Relaxed surfaces of Cu15Si4 (I-43d)

Miller indices refer to the conventional cell with roughly a = 9.7 Å. A slab's termination, or an adsorbate's site, needn't be the most stable one. Unless it was free, the lattice is the bulk crystal's, which may come from another functional.

A (111) slab (90 Cu and 24 Si atoms), relaxed in RPBE with the first 45 atoms held:
114
Lattice="13.9039 0 0 6.952 12.0412 0 0 0 22.31" pbc="T T F"
Si 6.952 4.014 9.522
Cu 7.821 1.505 9.564
Cu 4.345 4.515 9.564
Cu 8.69 6.021 9.564
Cu 11.282 5.92 9.908
Cu 17.04 6.81 9.908
Cu 13.39 11.352 9.908
Cu 15.817 4.525 10.218
Cu 14.244 6.609 10.193
Cu 9.914 8.122 10.218
Cu 12.505 8.442 10.193
Cu 14.963 9.032 10.193
Cu 15.981 11.435 10.218
Si 13.291 4.368 10.524
Si 17.38 9.326 10.524
Si 11.041 10.388 10.524
Cu 14.758 2.298 10.773
Cu 8.515 10.153 10.773
Cu 18.439 11.632 10.773
Si 0 0 10.941
Cu 2.607 0.502 10.983
Cu 12.166 2.007 10.983
Cu 6.083 9.533 10.983
Cu 9.574 1.907 11.327
Cu 3.816 2.796 11.327
Cu 7.466 7.338 11.327
Cu 5.039 0.511 11.637
Cu 6.612 2.595 11.612
Cu 10.942 4.109 11.637
Cu 8.351 4.429 11.612
Cu 5.893 5.018 11.612
Cu 4.875 7.421 11.637
Si 7.565 0.354 11.943
Si 3.476 5.313 11.943
Si 9.815 6.375 11.943
Cu 12.341 6.139 12.193
Cu 16.321 7.618 12.193
Cu 13.05 10.326 12.193
Cu 14.773 5.519 12.402
Si 13.904 8.027 12.361
Cu 11.297 8.529 12.402
Cu 15.642 10.034 12.402
Cu 13.39 3.324 12.746
Cu 18.234 9.934 12.746
Cu 10.088 10.824 12.746
Cu 4.589 2.13 7.21
Cu 9.765 2.909 7.21
Cu 6.502 7.002 7.21
Cu 7.13 2.569 7.356
Cu 5.612 4.582 7.356
Cu 8.114 4.89 7.356
Cu 8.783 0.514 7.496
Cu 3.006 4.178 7.496
Cu 9.067 7.349 7.496
Si 6.296 0.299 7.637
Si 10.497 5.303 7.637
Si 4.063 6.439 7.637
Cu 15.503 6.182 7.929
Cu 11.506 7.565 7.929
Cu 14.702 10.335 7.929
Cu 13.068 5.544 8.108
Si 13.904 8.027 8.124
Cu 16.473 8.545 8.108
Cu 12.171 9.993 8.108
Cu 14.482 3.325 8.428
Cu 9.543 9.878 8.428
Cu 17.687 10.879 8.428
Cu 3.969 0.063 8.704
Cu 11.865 3.405 8.704
Cu 5.022 8.572 8.704
Cu 1.375 0.448 8.797
Cu 12.829 0.967 8.797
Cu 6.652 10.627 8.797
Si 10.462 1.301 9
Si 2.847 2.331 9
Si 7.547 8.41 9
Cu 5.386 2.051 9.499
Cu 9.435 3.639 9.499
Cu 6.035 6.351 9.499
Cu 12.509 0.469 12.977
Cu 1.104 0.974 12.977
Cu 7.244 10.598 12.977
Cu 9.847 0.118 13.119
Cu 2.131 3.455 13.119
Cu 8.878 8.469 13.119
Si 3.574 1.392 13.562
Cu 8.454 2.16 13.596
Si 10.911 2.4 13.562
Cu 4.595 3.639 13.596
Cu 7.806 6.242 13.596
Si 6.37 8.25 13.562
Si 6.952 4.014 13.743
Cu 6.047 1.542 13.863
Cu 9.545 4.466 13.863
Cu 5.264 6.033 13.863
Cu 16.433 5.897 14.241
Cu 10.794 6.903 14.241
Cu 14.485 11.283 14.241
Cu 11.985 4.592 14.364
Cu 17.838 8.083 14.364
Cu 11.889 11.407 14.364
Cu 13.607 6.575 14.456
Cu 15.311 8.496 14.456
Cu 12.794 9.011 14.456
Si 14.411 4.317 14.767
Si 10.437 9.444 14.767
Si 16.864 10.322 14.767
Cu 12.931 2.229 14.951
Cu 19.412 10.084 14.951
Cu 9.369 11.769 14.951
Si 0 0 15.167
Cu 11.337 0.246 15.157
Cu 1.497 2.1 15.157
Cu 8.023 9.695 15.157

A (111) slab (90 Cu and 24 Si atoms), relaxed in RPBE with the first 66 atoms held:
114
Lattice="13.9039 0 0 6.952 12.0412 0 0 0 22.31" pbc="T T F"
Cu 4.589 2.13 5.96
Cu 9.765 2.909 5.96
Cu 6.502 7.002 5.96
Cu 7.13 2.569 6.106
Cu 5.612 4.582 6.106
Cu 8.114 4.89 6.106
Cu 8.783 0.514 6.246
Cu 3.006 4.178 6.246
Cu 9.067 7.349 6.246
Si 6.296 0.299 6.387
Si 10.497 5.303 6.387
Si 4.063 6.439 6.387
Cu 15.503 6.182 6.679
Cu 11.506 7.565 6.679
Cu 14.702 10.335 6.679
Cu 13.068 5.544 6.858
Si 13.904 8.027 6.874
Cu 16.473 8.545 6.858
Cu 12.171 9.993 6.858
Cu 14.482 3.325 7.178
Cu 9.543 9.878 7.178
Cu 17.687 10.879 7.178
Cu 3.969 0.063 7.454
Cu 1.375 0.448 7.547
Cu 12.829 0.967 7.547
Cu 11.865 3.405 7.454
Cu 5.022 8.572 7.454
Cu 6.652 10.627 7.547
Si 10.462 1.301 7.75
Si 2.847 2.331 7.75
Si 7.547 8.41 7.75
Cu 5.386 2.051 8.249
Cu 9.435 3.639 8.249
Cu 6.035 6.351 8.249
Cu 7.821 1.505 8.314
Si 6.952 4.014 8.272
Cu 4.345 4.515 8.314
Cu 8.69 6.021 8.314
Cu 11.282 5.92 8.658
Cu 17.04 6.81 8.658
Cu 13.39 11.352 8.658
Cu 14.244 6.609 8.943
Cu 12.505 8.442 8.943
Cu 14.963 9.032 8.943
Cu 15.817 4.525 8.968
Cu 9.914 8.122 8.968
Cu 15.981 11.435 8.968
Si 13.291 4.368 9.274
Si 17.38 9.326 9.274
Si 11.041 10.388 9.274
Cu 14.758 2.298 9.523
Cu 8.515 10.153 9.523
Cu 18.439 11.632 9.523
Si 0 0 9.691
Cu 2.607 0.502 9.733
Cu 12.166 2.007 9.733
Cu 6.083 9.533 9.733
Cu 9.574 1.907 10.077
Cu 3.816 2.796 10.077
Cu 7.466 7.338 10.077
Cu 5.039 0.511 10.387
Cu 6.612 2.595 10.362
Cu 10.942 4.109 10.387
Cu 8.351 4.429 10.362
Cu 5.893 5.018 10.362
Cu 4.875 7.421 10.387
Si 7.575 0.356 10.814
Si 3.473 5.303 10.814
Si 9.808 6.382 10.814
Cu 12.305 6.21 10.935
Cu 16.278 7.551 10.935
Cu 13.129 10.321 10.935
Cu 14.726 5.44 11.096
Cu 11.252 8.609 11.096
Cu 15.734 10.033 11.096
Si 13.904 8.027 11.202
Cu 13.438 3.24 11.458
Cu 18.283 10.018 11.458
Cu 9.991 10.824 11.458
Cu 12.519 0.499 11.729
Cu 1.125 0.949 11.729
Cu 7.212 10.592 11.729
Cu 9.851 0.141 11.898
Cu 2.149 3.44 11.898
Cu 8.857 8.46 11.898
Si 3.582 1.381 12.311
Si 10.917 2.412 12.311
Si 6.357 8.248 12.311
Cu 8.473 2.192 12.36
Cu 4.614 3.608 12.36
Cu 7.769 6.242 12.36
Si 6.952 4.014 12.499
Cu 6.068 1.522 12.607
Cu 9.552 4.494 12.607
Cu 5.236 6.025 12.607
Cu 12.01 4.595 13.034
Cu 16.331 5.927 13.012
Cu 10.871 6.976 13.012
Cu 17.823 8.104 13.034
Cu 14.51 11.18 13.012
Cu 11.878 11.384 13.034
Cu 13.639 6.56 13.214
Cu 15.307 8.532 13.214
Cu 12.766 8.991 13.214
Si 14.402 4.296 13.511
Si 10.423 9.462 13.511
Si 16.887 10.325 13.511
Cu 12.919 2.243 13.713
Cu 19.406 10.067 13.713
Cu 9.387 11.772 13.713
Si 0 0 13.923
Cu 11.361 0.24 13.917
Cu 1.479 2.082 13.917
Cu 8.016 9.719 13.917

A (111) slab (90 Cu and 24 Si atoms), relaxed in RPBE with the first 67 atoms held:
114
Lattice="13.9039 0 0 6.952 12.0412 0 0 0 22.31" pbc="T T F"
Si 0 0 5.893
Cu 11.337 0.246 5.902
Cu 1.497 2.1 5.902
Cu 8.023 9.695 5.902
Cu 12.931 2.229 6.108
Cu 19.412 10.084 6.108
Cu 9.369 11.769 6.108
Si 14.411 4.317 6.293
Si 10.437 9.444 6.293
Si 16.864 10.322 6.293
Cu 13.607 6.575 6.604
Cu 15.311 8.496 6.604
Cu 12.794 9.011 6.604
Cu 11.985 4.592 6.696
Cu 17.838 8.083 6.696
Cu 11.889 11.407 6.696
Cu 16.433 5.897 6.819
Cu 10.794 6.903 6.819
Cu 14.485 11.283 6.819
Cu 6.047 1.542 7.197
Cu 9.545 4.466 7.197
Cu 5.264 6.033 7.197
Si 6.952 4.014 7.317
Si 3.574 1.392 7.498
Cu 8.454 2.16 7.464
Si 10.911 2.4 7.498
Cu 4.595 3.639 7.464
Cu 7.806 6.242 7.464
Si 6.37 8.25 7.498
Cu 9.847 0.118 7.941
Cu 2.131 3.455 7.941
Cu 8.878 8.469 7.941
Cu 12.509 0.469 8.083
Cu 1.104 0.974 8.083
Cu 7.244 10.598 8.083
Cu 13.39 3.324 8.314
Cu 18.234 9.934 8.314
Cu 10.088 10.824 8.314
Cu 14.773 5.519 8.658
Si 13.904 8.027 8.699
Cu 11.297 8.529 8.658
Cu 15.642 10.034 8.658
Cu 12.341 6.139 8.867
Cu 16.321 7.618 8.867
Cu 13.05 10.326 8.867
Si 7.565 0.354 9.117
Si 3.476 5.313 9.117
Si 9.815 6.375 9.117
Cu 5.039 0.511 9.423
Cu 6.612 2.595 9.448
Cu 10.942 4.109 9.423
Cu 8.351 4.429 9.448
Cu 5.893 5.018 9.448
Cu 4.875 7.421 9.423
Cu 9.574 1.907 9.733
Cu 3.816 2.796 9.733
Cu 7.466 7.338 9.733
Si 0 0 10.119
Cu 2.607 0.502 10.077
Cu 12.166 2.007 10.077
Cu 6.083 9.533 10.077
Cu 14.758 2.298 10.286
Cu 8.515 10.153 10.286
Cu 18.439 11.632 10.286
Si 13.291 4.368 10.536
Si 17.38 9.326 10.536
Si 11.041 10.388 10.536
Cu 14.226 6.606 10.843
Cu 12.512 8.459 10.843
Cu 14.974 9.017 10.843
Cu 15.829 4.539 10.902
Cu 9.921 8.105 10.902
Cu 15.962 11.438 10.902
Cu 11.241 5.866 11.149
Cu 17.107 6.802 11.149
Cu 13.363 11.414 11.149
Cu 7.817 1.582 11.444
Cu 4.413 4.481 11.444
Cu 8.626 5.979 11.444
Cu 5.38 2.026 11.559
Cu 9.46 3.646 11.559
Si 6.952 4.014 11.606
Cu 6.016 6.369 11.559
Si 10.465 1.303 12.052
Si 2.848 2.326 12.052
Si 7.542 8.412 12.052
Cu 1.372 0.45 12.266
Cu 12.828 0.963 12.266
Cu 6.656 10.628 12.266
Cu 3.955 0.064 12.37
Cu 11.871 3.393 12.37
Cu 5.03 8.584 12.37
Cu 14.474 3.276 12.633
Cu 9.504 9.91 12.633
Cu 17.734 10.897 12.633
Cu 13.092 5.524 12.922
Si 13.904 8.027 12.915
Cu 16.478 8.576 12.922
Cu 12.142 9.982 12.922
Cu 15.52 6.218 13.108
Cu 11.529 7.533 13.108
Cu 14.663 10.331 13.108
Si 6.273 0.3 13.435
Si 10.508 5.282 13.435
Si 4.075 6.459 13.435
Cu 8.751 0.511 13.507
Cu 3.019 4.207 13.507
Cu 9.086 7.323 13.507
Cu 7.121 2.561 13.714
Cu 5.609 4.594 13.714
Cu 8.126 4.886 13.714
Cu 4.576 2.149 13.846
Cu 9.755 2.889 13.846
Cu 6.525 7.004 13.846

A (111) slab with CO added as an adsorbate (1 C, 90 Cu, 1 O and 24 Si atoms), relaxed in RPBE with the first 67 atoms held:
116
Lattice="13.9039 0 0 6.952 12.0412 0 0 0 22.31" pbc="T T F"
Si 0 0 5.893
Cu 11.337 0.246 5.902
Cu 1.497 2.1 5.902
Cu 8.023 9.695 5.902
Cu 12.931 2.229 6.108
Cu 19.412 10.084 6.108
Cu 9.369 11.769 6.108
Si 14.411 4.317 6.293
Si 10.437 9.444 6.293
Si 16.864 10.322 6.293
Cu 13.607 6.575 6.604
Cu 15.311 8.496 6.604
Cu 12.794 9.011 6.604
Cu 11.985 4.592 6.696
Cu 17.838 8.083 6.696
Cu 11.889 11.407 6.696
Cu 16.433 5.897 6.819
Cu 10.794 6.903 6.819
Cu 14.485 11.283 6.819
Cu 6.047 1.542 7.197
Cu 9.545 4.466 7.197
Cu 5.264 6.033 7.197
Si 6.952 4.014 7.317
Si 3.574 1.392 7.498
Cu 8.454 2.16 7.464
Si 10.911 2.4 7.498
Cu 4.595 3.639 7.464
Cu 7.806 6.242 7.464
Si 6.37 8.25 7.498
Cu 9.847 0.118 7.941
Cu 2.131 3.455 7.941
Cu 8.878 8.469 7.941
Cu 12.509 0.469 8.083
Cu 1.104 0.974 8.083
Cu 7.244 10.598 8.083
Cu 13.39 3.324 8.314
Cu 18.234 9.934 8.314
Cu 10.088 10.824 8.314
Cu 14.773 5.519 8.658
Si 13.904 8.027 8.699
Cu 11.297 8.529 8.658
Cu 15.642 10.034 8.658
Cu 12.341 6.139 8.867
Cu 16.321 7.618 8.867
Cu 13.05 10.326 8.867
Si 7.565 0.354 9.117
Si 3.476 5.313 9.117
Si 9.815 6.375 9.117
Cu 5.039 0.511 9.423
Cu 6.612 2.595 9.448
Cu 10.942 4.109 9.423
Cu 8.351 4.429 9.448
Cu 5.893 5.018 9.448
Cu 4.875 7.421 9.423
Cu 9.574 1.907 9.733
Cu 3.816 2.796 9.733
Cu 7.466 7.338 9.733
Si 0 0 10.119
Cu 2.607 0.502 10.077
Cu 12.166 2.007 10.077
Cu 6.083 9.533 10.077
Cu 14.758 2.298 10.286
Cu 8.515 10.153 10.286
Cu 18.439 11.632 10.286
Si 13.291 4.368 10.536
Si 17.38 9.326 10.536
Si 11.041 10.388 10.536
Cu 14.221 6.609 10.842
Cu 12.516 8.47 10.844
Cu 14.977 9.012 10.845
Cu 15.827 4.542 10.905
Cu 9.919 8.11 10.901
Cu 15.961 11.428 10.901
Cu 11.259 5.887 11.129
Cu 17.103 6.801 11.147
Cu 13.36 11.397 11.145
Cu 7.789 1.548 11.422
Cu 4.41 4.493 11.441
Cu 8.666 5.965 11.418
Cu 5.359 2.027 11.551
Si 6.939 4.017 11.576
Cu 6.032 6.375 11.561
Cu 9.404 3.577 11.684
Si 10.47 1.322 12.035
Si 2.847 2.328 12.062
Si 7.539 8.414 12.052
Cu 1.373 0.449 12.267
Cu 12.831 0.976 12.267
Cu 11.866 3.409 12.345
Cu 6.648 10.633 12.265
Cu 3.952 0.062 12.38
Cu 5.027 8.592 12.372
Cu 14.475 3.296 12.639
Cu 9.519 9.898 12.64
Cu 17.717 10.904 12.637
Cu 13.079 5.537 12.926
Si 13.9 8.034 12.916
Cu 16.479 8.569 12.929
Cu 12.152 9.99 12.938
Cu 15.506 6.221 13.113
Cu 11.521 7.552 13.109
Cu 14.673 10.33 13.118
Si 6.287 0.3 13.424
Si 10.499 5.313 13.383
Si 4.059 6.464 13.434
Cu 8.76 0.512 13.478
Cu 3.012 4.214 13.506
Cu 9.072 7.332 13.507
Cu 7.107 2.578 13.645
Cu 5.6 4.609 13.706
Cu 8.109 4.908 13.669
Cu 4.581 2.151 13.85
Cu 6.505 7.017 13.858
Cu 9.887 2.909 14.026
C 10.02 2.422 15.814
O 10.055 2.131 16.926

A (111) slab with CO added as an adsorbate (1 C, 90 Cu, 1 O and 24 Si atoms), relaxed in RPBE with the first 66 atoms held:
116
Lattice="13.9039 0 0 6.952 12.0412 0 0 0 22.31" pbc="T T F"
Cu 4.589 2.13 5.96
Cu 9.765 2.909 5.96
Cu 6.502 7.002 5.96
Cu 7.13 2.569 6.106
Cu 5.612 4.582 6.106
Cu 8.114 4.89 6.106
Cu 8.783 0.514 6.246
Cu 3.006 4.178 6.246
Cu 9.067 7.349 6.246
Si 6.296 0.299 6.387
Si 10.497 5.303 6.387
Si 4.063 6.439 6.387
Cu 15.503 6.182 6.679
Cu 11.506 7.565 6.679
Cu 14.702 10.335 6.679
Cu 13.068 5.544 6.858
Si 13.904 8.027 6.874
Cu 16.473 8.545 6.858
Cu 12.171 9.993 6.858
Cu 14.482 3.325 7.178
Cu 9.543 9.878 7.178
Cu 17.687 10.879 7.178
Cu 3.969 0.063 7.454
Cu 1.375 0.448 7.547
Cu 12.829 0.967 7.547
Cu 11.865 3.405 7.454
Cu 5.022 8.572 7.454
Cu 6.652 10.627 7.547
Si 10.462 1.301 7.75
Si 2.847 2.331 7.75
Si 7.547 8.41 7.75
Cu 5.386 2.051 8.249
Cu 9.435 3.639 8.249
Cu 6.035 6.351 8.249
Cu 7.821 1.505 8.314
Si 6.952 4.014 8.272
Cu 4.345 4.515 8.314
Cu 8.69 6.021 8.314
Cu 11.282 5.92 8.658
Cu 17.04 6.81 8.658
Cu 13.39 11.352 8.658
Cu 14.244 6.609 8.943
Cu 12.505 8.442 8.943
Cu 14.963 9.032 8.943
Cu 15.817 4.525 8.968
Cu 9.914 8.122 8.968
Cu 15.981 11.435 8.968
Si 13.291 4.368 9.274
Si 17.38 9.326 9.274
Si 11.041 10.388 9.274
Cu 14.758 2.298 9.523
Cu 8.515 10.153 9.523
Cu 18.439 11.632 9.523
Si 0 0 9.691
Cu 2.607 0.502 9.733
Cu 12.166 2.007 9.733
Cu 6.083 9.533 9.733
Cu 9.574 1.907 10.077
Cu 3.816 2.796 10.077
Cu 7.466 7.338 10.077
Cu 5.039 0.511 10.387
Cu 6.612 2.595 10.362
Cu 10.942 4.109 10.387
Cu 8.351 4.429 10.362
Cu 5.893 5.018 10.362
Cu 4.875 7.421 10.387
Si 7.568 0.354 10.817
Si 3.478 5.305 10.817
Si 9.816 6.372 10.814
Cu 12.318 6.188 10.943
Cu 16.282 7.559 10.936
Cu 13.123 10.318 10.936
Cu 14.749 5.443 11.092
Cu 11.265 8.589 11.096
Cu 15.726 10.033 11.094
Si 13.905 8.024 11.205
Cu 13.415 3.28 11.432
Cu 10.014 10.815 11.448
Cu 18.276 10.008 11.452
Cu 12.519 0.475 11.702
Cu 7.251 10.619 11.713
Cu 1.119 1.037 11.836
Cu 9.851 0.135 11.89
Cu 2.144 3.422 11.924
Cu 8.866 8.462 11.883
Si 3.59 1.374 12.271
Si 10.93 2.404 12.322
Si 6.369 8.245 12.302
Cu 8.477 2.183 12.367
Cu 4.62 3.609 12.353
Cu 7.786 6.24 12.361
Si 6.96 4.012 12.505
Cu 6.071 1.522 12.606
Cu 9.555 4.482 12.609
Cu 5.252 6.022 12.611
Cu 16.339 5.927 13.01
Cu 10.871 6.964 13.013
Cu 17.833 8.095 13.038
Cu 14.513 11.178 13.012
Cu 11.887 11.383 13.039
Cu 12.004 4.579 13.063
Cu 13.635 6.562 13.213
Cu 15.311 8.526 13.215
Cu 12.772 8.989 13.217
Si 14.397 4.304 13.484
Si 10.432 9.451 13.506
Si 16.888 10.319 13.505
Cu 13.018 2.215 13.649
Cu 19.403 10.067 13.692
Cu 9.391 11.751 13.686
Cu 11.372 0.254 13.894
Cu 8.013 9.703 13.899
Si 6.952 12.014 13.892
Cu 1.614 2.125 14.142
C 2.422 2.328 15.81
O 2.88 2.456 16.856

A (111) slab with CO2H added as an adsorbate (1 C, 90 Cu, 1 H, 2 O and 24 Si atoms), relaxed in RPBE with the first 67 atoms held:
118
Lattice="13.9039 0 0 6.952 12.0412 0 0 0 22.31" pbc="T T F"
Si 0 0 5.893
Cu 11.337 0.246 5.902
Cu 1.497 2.1 5.902
Cu 8.023 9.695 5.902
Cu 12.931 2.229 6.108
Cu 19.412 10.084 6.108
Cu 9.369 11.769 6.108
Si 14.411 4.317 6.293
Si 10.437 9.444 6.293
Si 16.864 10.322 6.293
Cu 13.607 6.575 6.604
Cu 15.311 8.496 6.604
Cu 12.794 9.011 6.604
Cu 11.985 4.592 6.696
Cu 17.838 8.083 6.696
Cu 11.889 11.407 6.696
Cu 16.433 5.897 6.819
Cu 10.794 6.903 6.819
Cu 14.485 11.283 6.819
Cu 6.047 1.542 7.197
Cu 9.545 4.466 7.197
Cu 5.264 6.033 7.197
Si 6.952 4.014 7.317
Si 3.574 1.392 7.498
Cu 8.454 2.16 7.464
Si 10.911 2.4 7.498
Cu 4.595 3.639 7.464
Cu 7.806 6.242 7.464
Si 6.37 8.25 7.498
Cu 9.847 0.118 7.941
Cu 2.131 3.455 7.941
Cu 8.878 8.469 7.941
Cu 12.509 0.469 8.083
Cu 1.104 0.974 8.083
Cu 7.244 10.598 8.083
Cu 13.39 3.324 8.314
Cu 18.234 9.934 8.314
Cu 10.088 10.824 8.314
Cu 14.773 5.519 8.658
Si 13.904 8.027 8.699
Cu 11.297 8.529 8.658
Cu 15.642 10.034 8.658
Cu 12.341 6.139 8.867
Cu 16.321 7.618 8.867
Cu 13.05 10.326 8.867
Si 7.565 0.354 9.117
Si 3.476 5.313 9.117
Si 9.815 6.375 9.117
Cu 5.039 0.511 9.423
Cu 6.612 2.595 9.448
Cu 10.942 4.109 9.423
Cu 8.351 4.429 9.448
Cu 5.893 5.018 9.448
Cu 4.875 7.421 9.423
Cu 9.574 1.907 9.733
Cu 3.816 2.796 9.733
Cu 7.466 7.338 9.733
Si 0 0 10.119
Cu 2.607 0.502 10.077
Cu 12.166 2.007 10.077
Cu 6.083 9.533 10.077
Cu 14.758 2.298 10.286
Cu 8.515 10.153 10.286
Cu 18.439 11.632 10.286
Si 13.291 4.368 10.536
Si 17.38 9.326 10.536
Si 11.041 10.388 10.536
Cu 14.223 6.608 10.835
Cu 12.52 8.464 10.844
Cu 14.986 9.006 10.844
Cu 15.81 4.541 10.906
Cu 9.926 8.103 10.912
Cu 15.971 11.433 10.906
Cu 11.232 5.867 11.149
Cu 17.103 6.813 11.126
Cu 13.381 11.379 11.126
Cu 7.788 1.549 11.42
Cu 8.62 5.972 11.44
Cu 4.335 4.487 11.534
Cu 6.002 6.368 11.54
Cu 9.453 3.63 11.566
Si 6.95 4.011 11.584
Cu 5.358 2.092 11.681
Si 10.474 1.301 12.044
Si 2.884 2.351 12.044
Si 7.549 8.406 12.056
Cu 3.974 0.075 12.34
Cu 1.388 0.481 12.269
Cu 12.838 0.964 12.266
Cu 6.679 10.632 12.261
Cu 11.882 3.391 12.363
Cu 5.042 8.583 12.369
Cu 14.479 3.248 12.627
Cu 9.518 9.916 12.631
Cu 17.733 10.881 12.637
Cu 13.104 5.516 12.911
Si 13.93 8.011 12.912
Cu 16.492 8.548 12.934
Cu 12.157 9.988 12.92
Cu 15.543 6.186 13.078
Cu 11.562 7.534 13.114
Cu 14.689 10.312 13.104
Si 6.32 0.272 13.384
Si 10.547 5.287 13.444
Si 4.092 6.432 13.385
Cu 8.78 0.502 13.502
Cu 9.116 7.322 13.492
Cu 7.18 2.552 13.681
Cu 2.982 4.148 13.697
Cu 5.68 4.596 13.661
Cu 8.18 4.879 13.71
Cu 6.548 6.994 13.83
Cu 9.808 2.884 13.859
Cu 4.623 1.953 14.081
C 3.788 2.617 15.73
O 2.916 3.526 15.714
O 4.106 2.082 16.934
H 3.557 2.541 17.612

A (111) slab with CO2H added as an adsorbate (1 C, 90 Cu, 1 H, 2 O and 24 Si atoms), relaxed in RPBE with the first 67 atoms held:
118
Lattice="13.9039 0 0 6.952 12.0412 0 0 0 22.31" pbc="T T F"
Si 0 0 5.893
Cu 11.337 0.246 5.902
Cu 1.497 2.1 5.902
Cu 8.023 9.695 5.902
Cu 12.931 2.229 6.108
Cu 19.412 10.084 6.108
Cu 9.369 11.769 6.108
Si 14.411 4.317 6.293
Si 10.437 9.444 6.293
Si 16.864 10.322 6.293
Cu 13.607 6.575 6.604
Cu 15.311 8.496 6.604
Cu 12.794 9.011 6.604
Cu 11.985 4.592 6.696
Cu 17.838 8.083 6.696
Cu 11.889 11.407 6.696
Cu 16.433 5.897 6.819
Cu 10.794 6.903 6.819
Cu 14.485 11.283 6.819
Cu 6.047 1.542 7.197
Cu 9.545 4.466 7.197
Cu 5.264 6.033 7.197
Si 6.952 4.014 7.317
Si 3.574 1.392 7.498
Cu 8.454 2.16 7.464
Si 10.911 2.4 7.498
Cu 4.595 3.639 7.464
Cu 7.806 6.242 7.464
Si 6.37 8.25 7.498
Cu 9.847 0.118 7.941
Cu 2.131 3.455 7.941
Cu 8.878 8.469 7.941
Cu 12.509 0.469 8.083
Cu 1.104 0.974 8.083
Cu 7.244 10.598 8.083
Cu 13.39 3.324 8.314
Cu 18.234 9.934 8.314
Cu 10.088 10.824 8.314
Cu 14.773 5.519 8.658
Si 13.904 8.027 8.699
Cu 11.297 8.529 8.658
Cu 15.642 10.034 8.658
Cu 12.341 6.139 8.867
Cu 16.321 7.618 8.867
Cu 13.05 10.326 8.867
Si 7.565 0.354 9.117
Si 3.476 5.313 9.117
Si 9.815 6.375 9.117
Cu 5.039 0.511 9.423
Cu 6.612 2.595 9.448
Cu 10.942 4.109 9.423
Cu 8.351 4.429 9.448
Cu 5.893 5.018 9.448
Cu 4.875 7.421 9.423
Cu 9.574 1.907 9.733
Cu 3.816 2.796 9.733
Cu 7.466 7.338 9.733
Si 0 0 10.119
Cu 2.607 0.502 10.077
Cu 12.166 2.007 10.077
Cu 6.083 9.533 10.077
Cu 14.758 2.298 10.286
Cu 8.515 10.153 10.286
Cu 18.439 11.632 10.286
Si 13.291 4.368 10.536
Si 17.38 9.326 10.536
Si 11.041 10.388 10.536
Cu 14.217 6.609 10.835
Cu 12.52 8.468 10.844
Cu 14.989 9.003 10.849
Cu 15.803 4.541 10.898
Cu 9.925 8.102 10.908
Cu 15.97 11.436 10.902
Cu 11.237 5.867 11.149
Cu 17.09 6.826 11.127
Cu 13.377 11.387 11.134
Cu 7.779 1.55 11.422
Cu 8.627 5.971 11.441
Cu 4.32 4.516 11.521
Cu 6.013 6.377 11.535
Cu 9.458 3.628 11.566
Si 6.962 4.018 11.573
Cu 5.346 2.134 11.712
Si 10.482 1.306 12.044
Si 2.87 2.345 12.001
Si 7.553 8.413 12.057
Cu 3.98 0.07 12.318
Cu 1.392 0.462 12.267
Cu 12.847 0.971 12.267
Cu 6.668 10.633 12.261
Cu 11.886 3.393 12.37
Cu 5.043 8.586 12.362
Cu 14.487 3.261 12.637
Cu 9.526 9.912 12.63
Cu 17.731 10.884 12.638
Cu 13.101 5.521 12.916
Si 13.928 8.014 12.916
Cu 16.496 8.545 12.947
Cu 12.166 9.989 12.926
Cu 15.541 6.184 13.077
Cu 11.559 7.539 13.113
Cu 14.702 10.309 13.114
Si 6.348 0.267 13.396
Si 10.546 5.291 13.446
Si 4.104 6.439 13.376
Cu 8.795 0.503 13.498
Cu 9.114 7.324 13.494
Cu 5.682 4.594 13.64
Cu 7.178 2.555 13.682
Cu 3.005 4.132 13.69
Cu 8.18 4.88 13.714
Cu 6.55 6.998 13.829
Cu 9.806 2.889 13.86
Cu 4.657 1.835 14.098
C 2.895 3.338 15.49
O 3.605 2.334 15.751
H 15.556 4.561 16.212
O 16.058 3.792 16.534
